Relaxed structures: FrK2H3

Films of FrK2H3 with (11-20) faces were cut to different thicknesses. Each has the bulk's composition, and bare surfaces. Indices refer to the conventional cell of the ordered crystal (P-3m1). The in-plane lattice was held at the bulk's, and all atoms relaxed.

FrK2H3 (P-3m1), relaxed in PBEsol (VASP):
{"group": "P-3m1", "cell": {"a": 4.128, "c": 10.241}, "sites": [["Fr", "1a", 0, 0, 0], ["H", "1b", 0, 0, 0.5], ["H", "2d", "1/3", "2/3", 0.8059], ["K", "2d", "1/3", "2/3", 0.3459]]}

The (11-20) surface of FrK2H3 (P-3m1), 4.1 Å film, relaxed in HSE06 (VASP):
12
Lattice="10.4 0 0 0 7.2799 0 0 0 15.0637" pbc="T T F"
Fr 0 3.64 6.181
H 1.852 0.915 6.805
K 6.902 1.302 6.847
H 5.2 3.64 6.772
K 3.498 5.978 6.847
H 8.548 6.365 6.805
K 3.498 2.338 8.216
K 6.902 4.942 8.216
H 5.2 0 8.292
H 8.548 2.725 8.259
H 1.852 4.555 8.259
Fr 0 0 8.883

The (11-20) surface of FrK2H3 (P-3m1), 4.1 Å film, relaxed in PBEsol (VASP):
12
Lattice="10.243 0 0 0 7.1496 0 0 0 15.0637" pbc="T T F"
Fr 0 3.575 6.2
H 1.817 0.918 6.814
K 6.797 1.273 6.821
H 5.121 3.575 6.775
K 3.446 5.877 6.821
H 8.426 6.231 6.814
K 3.446 2.302 8.243
H 8.426 2.656 8.249
H 1.817 4.493 8.249
K 6.797 4.848 8.243
H 5.121 0 8.288
Fr 0 0 8.864

The (11-20) surface of FrK2H3 (P-3m1), 4.1 Å film, relaxed in r2SCAN (VASP):
12
Lattice="10.3891 0 0 0 7.2459 0 0 0 15.0637" pbc="T T F"
Fr 0 3.623 6.168
H 1.864 0.895 6.774
K 6.887 1.313 6.828
H 5.195 3.623 6.76
K 3.502 5.932 6.828
H 8.525 6.351 6.774
K 3.502 2.309 8.236
K 6.887 4.936 8.236
H 5.195 0 8.304
H 8.525 2.728 8.29
H 1.864 4.518 8.29
Fr 0 0 8.896

The (11-20) surface of FrK2H3 (P-3m1), 6.2 Å film, relaxed in HSE06 (VASP):
18
Lattice="10.4 0 0 0 7.2799 0 0 0 17.1275" pbc="T T F"
Fr 0 3.64 6.213
H 2.115 0.951 6.502
H 8.285 6.329 6.502
K 6.723 1.345 6.705
K 3.677 5.935 6.705
H 5.2 3.64 6.774
Fr 0 0 8.564
H 5.2 0 8.564
K 3.492 2.333 8.564
H 8.546 2.61 8.564
H 1.854 4.67 8.564
K 6.908 4.947 8.564
K 6.723 1.345 10.423
H 5.2 3.64 10.353
K 3.677 5.935 10.423
H 2.115 0.951 10.625
H 8.285 6.329 10.625
Fr 0 3.64 10.915

The (11-20) surface of FrK2H3 (P-3m1), 6.2 Å film, relaxed in PBEsol (VASP):
18
Lattice="10.243 0 0 0 7.1496 0 0 0 17.1275" pbc="T T F"
Fr 0 3.575 6.259
H 2.069 0.96 6.528
H 8.174 6.189 6.528
K 6.63 1.319 6.714
K 3.613 5.83 6.714
H 5.121 3.575 6.804
Fr 0 0 8.564
H 5.121 0 8.564
K 3.43 2.294 8.564
H 8.422 2.553 8.564
H 1.821 4.597 8.564
K 6.813 4.856 8.564
H 5.121 3.575 10.324
K 6.63 1.319 10.414
K 3.613 5.83 10.414
H 2.069 0.96 10.6
H 8.174 6.189 10.6
Fr 0 3.575 10.869

The (11-20) surface of FrK2H3 (P-3m1), 6.2 Å film, relaxed in r2SCAN (VASP):
18
Lattice="10.3891 0 0 0 7.2459 0 0 0 17.1275" pbc="T T F"
Fr 0 3.623 6.202
H 2.122 0.938 6.487
H 8.267 6.308 6.487
K 6.71 1.348 6.702
K 3.679 5.897 6.702
H 5.195 3.623 6.781
Fr 0 0 8.564
H 5.195 0 8.564
K 3.486 2.313 8.564
H 8.522 2.606 8.564
H 1.867 4.64 8.564
K 6.903 4.933 8.564
H 5.195 3.623 10.347
K 6.71 1.348 10.425
K 3.679 5.897 10.425
H 2.122 0.938 10.641
H 8.267 6.308 10.641
Fr 0 3.623 10.926

The (11-20) surface of FrK2H3 (P-3m1), 8.3 Å film, relaxed in HSE06 (VASP):
24
Lattice="10.4 0 0 0 7.2799 0 0 0 19.1912" pbc="T T F"
Fr 0 3.64 6.088
H 2.096 1.007 6.561
H 8.305 6.273 6.561
K 6.727 1.312 6.749
K 3.673 5.968 6.749
H 5.2 3.64 6.798
H 8.514 2.571 8.293
H 1.886 4.709 8.293
Fr 0 0 8.502
K 3.517 2.387 8.476
K 6.883 4.893 8.476
H 5.2 0 8.578
H 5.2 3.64 10.613
K 6.883 1.253 10.715
Fr 0 3.64 10.689
K 3.517 6.027 10.715
H 1.886 1.069 10.898
H 8.514 6.211 10.898
H 5.2 0 12.393
K 3.673 2.328 12.442
K 6.727 4.951 12.442
H 8.305 2.633 12.63
H 2.096 4.647 12.63
Fr 0 0 13.103

The (11-20) surface of FrK2H3 (P-3m1), 8.3 Å film, relaxed in PBEsol (VASP):
24
Lattice="10.243 0 0 0 7.1496 0 0 0 19.1912" pbc="T T F"
Fr 0 3.575 6.175
H 2.039 1.023 6.622
H 8.204 6.127 6.622
K 6.639 1.274 6.754
H 5.121 3.575 6.834
K 3.604 5.875 6.754
H 8.38 2.505 8.315
H 1.863 4.645 8.315
Fr 0 0 8.548
K 3.463 2.345 8.518
K 6.78 4.804 8.518
H 5.121 0 8.589
Fr 0 3.575 10.643
H 5.121 3.575 10.602
K 6.78 1.23 10.673
K 3.463 5.92 10.673
H 1.863 1.07 10.877
H 8.38 6.079 10.877
H 5.121 0 12.357
K 3.604 2.301 12.437
K 6.639 4.849 12.437
H 8.204 2.552 12.569
H 2.039 4.598 12.569
Fr 0 0 13.016

The (11-20) surface of FrK2H3 (P-3m1), 8.3 Å film, relaxed in r2SCAN (VASP):
24
Lattice="10.3891 0 0 0 7.2459 0 0 0 19.1912" pbc="T T F"
Fr 0 3.623 6.089
H 2.102 1 6.539
H 8.287 6.246 6.539
K 6.711 1.309 6.73
K 3.679 5.937 6.73
H 5.195 3.623 6.79
H 8.476 2.554 8.312
H 1.913 4.691 8.312
Fr 0 0 8.516
K 3.514 2.373 8.492
K 6.876 4.873 8.492
H 5.195 0 8.588
H 5.195 3.623 10.603
K 6.876 1.25 10.699
Fr 0 3.623 10.675
K 3.514 5.996 10.699
H 1.913 1.068 10.879
H 8.476 6.177 10.879
H 5.195 0 12.401
K 3.679 2.314 12.462
K 6.711 4.931 12.462
H 8.287 2.623 12.653
H 2.102 4.623 12.653
Fr 0 0 13.103
